Relaxed point defects in InTaO4 (P2/c)

Each is one defect in a periodic cell, named by the atoms that it adds and removes. Nearby atoms may have rearranged, and its site needn't be the most stable one. Unless it was free, the lattice is the bulk crystal's, which may come from another functional.

One O vacancy (In16O63Ta16, charge -2), loosely relaxed in r2SCAN:
95
Lattice="9.6845 -5.7993 -0.0009 -9.6845 -5.7993 0.0009 0.2354 -5.7993 -10.3335" pbc="T T T"
O -3.282 -15.091 -10.002
O -3.215 -9.312 -10.009
O 1.622 -9.345 -9.981
O 6.292 -12.267 -9.859
O 1.319 -12.413 -9.83
O -3.459 -12.299 -9.811
O 1.397 -6.556 -9.812
In 0.512 -16.011 -9.223
Ta 2.572 -13.687 -9.176
In 5.007 -10.65 -9.057
In 0.208 -10.632 -9.052
Ta -2.176 -7.661 -9.052
Ta -2.239 -13.529 -9.015
In -4.608 -10.576 -9.016
Ta 2.63 -7.706 -9.027
O 3.87 -12.394 -8.352
O -5.809 -12.309 -8.25
O -0.972 -6.492 -8.277
O -1 -12.311 -8.244
O -1.254 -15.101 -8.083
O -6.091 -9.365 -8.111
O -1.168 -9.311 -8.087
O 3.65 -9.325 -8.07
O -3.28 -8.111 -7.439
O 1.55 -8.118 -7.407
O 6.358 -8.094 -7.396
O 1.578 -13.907 -7.335
O -3.491 -10.903 -7.22
O 1.325 -10.912 -7.243
O 6.148 -10.92 -7.239
O 1.349 -5.124 -7.175
Ta -2.242 -9.688 -6.47
Ta 2.561 -9.709 -6.457
Ta 7.404 -9.723 -6.486
In -4.747 -6.845 -6.516
In 0.141 -6.789 -6.506
In 0.165 -12.626 -6.447
Ta -7.16 -9.683 -6.436
In 4.973 -6.811 -6.431
O -5.854 -10.88 -5.684
O -1.019 -10.894 -5.662
O 3.794 -10.921 -5.68
O -1.056 -5.115 -5.665
O -1.252 -8.087 -5.504
O 3.583 -8.117 -5.496
O 8.442 -8.123 -5.508
O -6.067 -8.109 -5.432
O -3.34 -9.282 -4.855
O -8.194 -9.296 -4.786
O 1.502 -9.311 -4.826
O 6.328 -9.291 -4.843
O -3.605 -6.494 -4.68
O 1.25 -6.515 -4.658
O 1.276 -12.286 -4.635
O 6.127 -6.489 -4.647
In 4.912 -10.552 -3.878
In -4.763 -10.532 -3.898
Ta -2.365 -7.686 -3.89
Ta 2.511 -7.695 -3.861
Ta 7.37 -7.704 -3.894
In 0.082 -4.794 -3.881
In 0.096 -10.553 -3.83
Ta -7.169 -7.678 -3.849
O -1.079 -12.306 -3.102
O -5.959 -6.451 -3.061
O -1.125 -6.485 -3.099
O 3.734 -6.442 -3.147
O -6.154 -9.267 -2.893
O -1.342 -9.27 -2.91
O 3.582 -9.216 -2.889
O -1.301 -3.511 -2.92
O -3.444 -8.079 -2.273
O 1.405 -8.104 -2.27
O 6.31 -8.117 -2.275
O 1.429 -2.287 -2.23
O -3.642 -5.102 -2.068
O 1.201 -5.111 -2.069
O 6.041 -5.083 -2.115
O 1.159 -10.827 -2.008
Ta -2.408 -9.704 -1.275
In -4.83 -6.813 -1.27
In 0.003 -6.843 -1.317
In 4.917 -6.799 -1.349
Ta -2.391 -3.901 -1.293
Ta 2.435 -3.9 -1.287
In 0.034 -0.973 -1.266
Ta 2.494 -9.626 -1.209
O -1.214 -10.917 -0.532
O -1.156 -5.121 -0.52
O 3.683 -5.101 -0.549
O 3.585 -8.056 -0.418
O -6.012 -5.096 -0.443
O -1.397 -8.113 -0.324
O -1.354 -2.317 -0.343
O 3.468 -2.316 -0.321

One O vacancy (In16O63Ta16, charge -1, atomic moments summing to 0.8 μB), loosely relaxed in r2SCAN:
95
Lattice="9.6845 -5.7993 -0.0009 -9.6845 -5.7993 0.0009 0.2354 -5.7993 -10.3335" pbc="T T T"
O -3.258 -15.078 -10.017
O -3.246 -9.308 -10.016
O 1.613 -9.326 -9.992
O 1.349 -12.375 -9.824
O -3.448 -12.297 -9.816
O 6.225 -12.283 -9.834
O 1.389 -6.543 -9.815
In 0.554 -15.975 -9.272
Ta 2.625 -13.538 -9.054
In 5.046 -10.578 -9.053
Ta -2.213 -13.512 -9.034
In -4.622 -10.583 -9.02
In 0.199 -10.596 -9.045
Ta -2.201 -7.666 -9.045
Ta 2.622 -7.697 -9.032
O -0.983 -12.297 -8.254
O 3.86 -12.319 -8.288
O -1.006 -6.501 -8.271
O -5.817 -12.303 -8.244
O -1.212 -15.097 -8.097
O -6.079 -9.322 -8.101
O -1.2 -9.305 -8.091
O 3.649 -9.314 -8.067
O 1.565 -13.891 -7.38
O -3.309 -8.119 -7.433
O 1.545 -8.115 -7.412
O 6.381 -8.103 -7.421
O -3.507 -10.91 -7.22
O 1.331 -10.912 -7.245
O 6.163 -10.913 -7.241
O 1.345 -5.094 -7.22
Ta -2.264 -9.691 -6.467
Ta 2.565 -9.706 -6.454
Ta 7.433 -9.711 -6.5
In -4.696 -6.831 -6.464
In 0.135 -6.774 -6.525
In 0.149 -12.618 -6.445
Ta -7.135 -9.71 -6.434
In 4.987 -6.833 -6.442
O -5.865 -10.9 -5.67
O -1.031 -10.896 -5.673
O 3.802 -10.916 -5.681
O -1.041 -5.106 -5.668
O -6.083 -8.098 -5.464
O -1.254 -8.089 -5.51
O 3.58 -8.113 -5.493
O 8.438 -8.115 -5.505
O 6.338 -9.29 -4.857
O -8.193 -9.292 -4.809
O -3.349 -9.285 -4.847
O 1.495 -9.307 -4.825
O -3.577 -6.493 -4.657
O 1.258 -6.49 -4.68
O 1.276 -12.286 -4.642
O 6.118 -6.493 -4.648
In -4.75 -10.56 -3.876
In 0.083 -10.572 -3.853
In 4.944 -10.565 -3.888
Ta -7.17 -7.683 -3.857
Ta -2.336 -7.698 -3.881
Ta 2.487 -7.679 -3.883
Ta 7.352 -7.712 -3.885
In 0.078 -4.774 -3.876
O -1.091 -12.312 -3.097
O -5.95 -6.466 -3.072
O -1.101 -6.49 -3.101
O 3.736 -6.48 -3.114
O -6.151 -9.283 -2.898
O -1.329 -9.288 -2.917
O 3.557 -9.268 -2.911
O -1.317 -3.506 -2.91
O -3.424 -8.097 -2.269
O 1.415 -8.107 -2.275
O 6.273 -8.127 -2.273
O 1.428 -2.297 -2.24
O -3.642 -5.113 -2.068
O 1.209 -5.11 -2.073
O 6.044 -5.109 -2.083
O 1.166 -10.87 -2.032
Ta -2.395 -9.717 -1.284
Ta 2.496 -9.697 -1.309
In -4.817 -6.831 -1.276
In 0.018 -6.833 -1.311
In 4.877 -6.834 -1.309
Ta -2.404 -3.911 -1.283
Ta 2.445 -3.902 -1.286
In 0.016 -1.007 -1.262
O -1.188 -10.913 -0.516
O -6.016 -5.117 -0.45
O -1.156 -5.118 -0.515
O 3.669 -5.123 -0.515
O -1.369 -8.117 -0.33
O 3.48 -8.124 -0.34
O -1.384 -2.316 -0.338
O 3.474 -2.327 -0.318

One O vacancy (In16O63Ta16, charge -4), loosely relaxed in r2SCAN:
95
Lattice="9.6845 -5.7993 -0.0009 -9.6845 -5.7993 0.0009 0.2354 -5.7993 -10.3335" pbc="T T T"
O -3.215 -9.321 -10.013
O 1.621 -9.334 -9.977
O 6.381 -9.296 -9.997
O 1.303 -12.407 -9.85
O 6.302 -12.277 -9.861
O -3.446 -12.288 -9.786
O 1.375 -6.554 -9.795
In 0.557 -15.98 -9.245
Ta 2.558 -13.759 -9.228
In 0.229 -10.654 -9.054
Ta -2.249 -13.532 -9.009
In 4.988 -10.673 -9.045
In -4.638 -10.579 -9.026
Ta -2.182 -7.684 -9.048
Ta 2.624 -7.71 -9.036
O 3.883 -12.381 -8.358
O -0.985 -6.525 -8.251
O -5.805 -12.328 -8.239
O -0.993 -12.33 -8.231
O -1.243 -15.123 -8.084
O -1.173 -9.332 -8.086
O 3.654 -9.314 -8.063
O -6.043 -9.35 -8.045
O -3.282 -8.127 -7.438
O 1.538 -8.127 -7.41
O 6.352 -8.108 -7.389
O 1.562 -13.937 -7.33
O -3.495 -10.907 -7.222
O 1.327 -10.922 -7.211
O 6.162 -10.928 -7.236
O 1.356 -5.135 -7.188
In 0.181 -12.634 -6.456
Ta -2.239 -9.695 -6.469
Ta 2.56 -9.701 -6.461
Ta 7.41 -9.726 -6.491
In -4.778 -6.86 -6.544
In 0.16 -6.787 -6.495
Ta -7.151 -9.678 -6.441
In 4.968 -6.81 -6.431
O -5.859 -10.89 -5.669
O -1.014 -10.893 -5.65
O 3.8 -10.914 -5.69
O -1.051 -5.116 -5.658
O -1.251 -8.09 -5.513
O 3.59 -8.117 -5.498
O 8.45 -8.12 -5.518
O -6.07 -8.114 -5.425
O -8.196 -9.301 -4.782
O -3.342 -9.294 -4.844
O 1.493 -9.302 -4.83
O 6.333 -9.285 -4.845
O -3.606 -6.503 -4.704
O 1.272 -6.517 -4.651
O 6.136 -6.487 -4.655
O 1.265 -12.288 -4.641
In -4.774 -10.531 -3.892
In 4.902 -10.542 -3.886
Ta -2.372 -7.688 -3.898
Ta 7.376 -7.704 -3.9
In 0.097 -4.805 -3.875
In 0.118 -10.547 -3.813
Ta -7.178 -7.678 -3.848
Ta 2.533 -7.722 -3.837
O -1.087 -12.292 -3.109
O -1.126 -6.484 -3.107
O -5.952 -6.449 -3.111
O 3.739 -6.427 -3.134
O -6.147 -9.252 -2.888
O -1.336 -9.27 -2.905
O 3.583 -9.216 -2.919
O -1.289 -3.497 -2.93
O -3.445 -8.076 -2.283
O 1.379 -8.086 -2.295
O 6.315 -8.09 -2.281
O 1.42 -2.285 -2.238
O -3.63 -5.081 -2.098
O 1.184 -5.082 -2.057
O 6.035 -5.078 -2.105
O 1.153 -10.852 -2.004
Ta -2.411 -9.682 -1.268
In -4.838 -6.773 -1.278
In 0.005 -6.838 -1.311
In 4.921 -6.78 -1.347
Ta -2.385 -3.891 -1.298
Ta 2.441 -3.879 -1.281
In 0.037 -0.953 -1.266
Ta 2.453 -9.57 -1.145
O 3.686 -5.087 -0.556
O -1.231 -10.906 -0.519
O -1.175 -5.123 -0.532
O 3.622 -8.046 -0.44
O -6.023 -5.129 -0.422
O -1.412 -8.109 -0.327
O -1.344 -2.31 -0.344
O 3.464 -2.306 -0.327

One O vacancy (In16O63Ta16, charge -3, atomic moments summing to 0.7 μB), loosely relaxed in r2SCAN:
95
Lattice="9.6845 -5.7993 -0.0009 -9.6845 -5.7993 0.0009 0.2354 -5.7993 -10.3335" pbc="T T T"
O -3.209 -9.317 -10.012
O 1.618 -9.331 -9.983
O 6.392 -9.299 -9.994
O 6.3 -12.274 -9.864
O 1.312 -12.385 -9.836
O -3.455 -12.298 -9.803
O 1.385 -6.545 -9.798
In 0.538 -15.983 -9.236
Ta 2.558 -13.739 -9.213
In 0.225 -10.646 -9.056
Ta -2.176 -7.674 -9.052
Ta -2.25 -13.53 -9.01
In 4.994 -10.672 -9.049
In -4.631 -10.572 -9.028
Ta 2.628 -7.702 -9.031
O 3.881 -12.378 -8.35
O -0.98 -6.517 -8.254
O -5.812 -12.315 -8.239
O -1.002 -12.321 -8.24
O -1.247 -15.111 -8.085
O -6.045 -9.338 -8.052
O -1.167 -9.331 -8.092
O 3.648 -9.319 -8.074
O -3.274 -8.122 -7.44
O 1.547 -8.121 -7.414
O 6.356 -8.1 -7.391
O 1.561 -13.93 -7.329
O -3.491 -10.906 -7.227
O 1.321 -10.914 -7.23
O 6.157 -10.924 -7.237
O 1.353 -5.127 -7.184
In 0.172 -12.63 -6.452
Ta -2.237 -9.693 -6.472
Ta 2.562 -9.706 -6.464
Ta 7.406 -9.728 -6.487
In -4.769 -6.861 -6.537
In 0.155 -6.789 -6.497
Ta -7.157 -9.677 -6.438
In 4.972 -6.806 -6.429
O -5.857 -10.887 -5.674
O -1.017 -10.894 -5.653
O 3.794 -10.919 -5.686
O -1.051 -5.115 -5.663
O -1.254 -8.09 -5.504
O 3.589 -8.12 -5.508
O 8.445 -8.12 -5.512
O -6.07 -8.114 -5.419
O -3.341 -9.289 -4.851
O -8.197 -9.296 -4.78
O 1.495 -9.306 -4.84
O 6.332 -9.291 -4.846
O -3.606 -6.499 -4.693
O 1.263 -6.519 -4.658
O 1.271 -12.286 -4.638
O 6.132 -6.489 -4.649
In -4.771 -10.53 -3.897
In 4.902 -10.546 -3.881
Ta -2.373 -7.686 -3.893
Ta 2.531 -7.717 -3.852
Ta 7.376 -7.704 -3.897
In 0.093 -4.805 -3.879
In 0.111 -10.546 -3.817
Ta -7.177 -7.68 -3.845
O -1.085 -12.299 -3.103
O -5.953 -6.456 -3.084
O -1.125 -6.491 -3.099
O 3.74 -6.437 -3.141
O -6.154 -9.263 -2.888
O -1.348 -9.272 -2.904
O 3.577 -9.217 -2.918
O -1.295 -3.508 -2.928
O -3.452 -8.07 -2.272
O 1.388 -8.094 -2.297
O 6.315 -8.104 -2.275
O 1.423 -2.286 -2.229
O -3.625 -5.093 -2.087
O 1.198 -5.098 -2.066
O 6.036 -5.078 -2.112
O 1.149 -10.848 -2.002
In 4.921 -6.788 -1.351
Ta -2.414 -9.692 -1.268
In -4.841 -6.782 -1.272
In 0.011 -6.846 -1.307
Ta -2.384 -3.897 -1.297
Ta 2.437 -3.892 -1.284
In 0.035 -0.958 -1.263
Ta 2.455 -9.585 -1.156
O 3.687 -5.093 -0.556
O -1.224 -10.906 -0.519
O -1.161 -5.121 -0.524
O 3.603 -8.053 -0.431
O -5.999 -5.124 -0.444
O -1.411 -8.111 -0.323
O -1.346 -2.313 -0.346
O 3.464 -2.309 -0.323
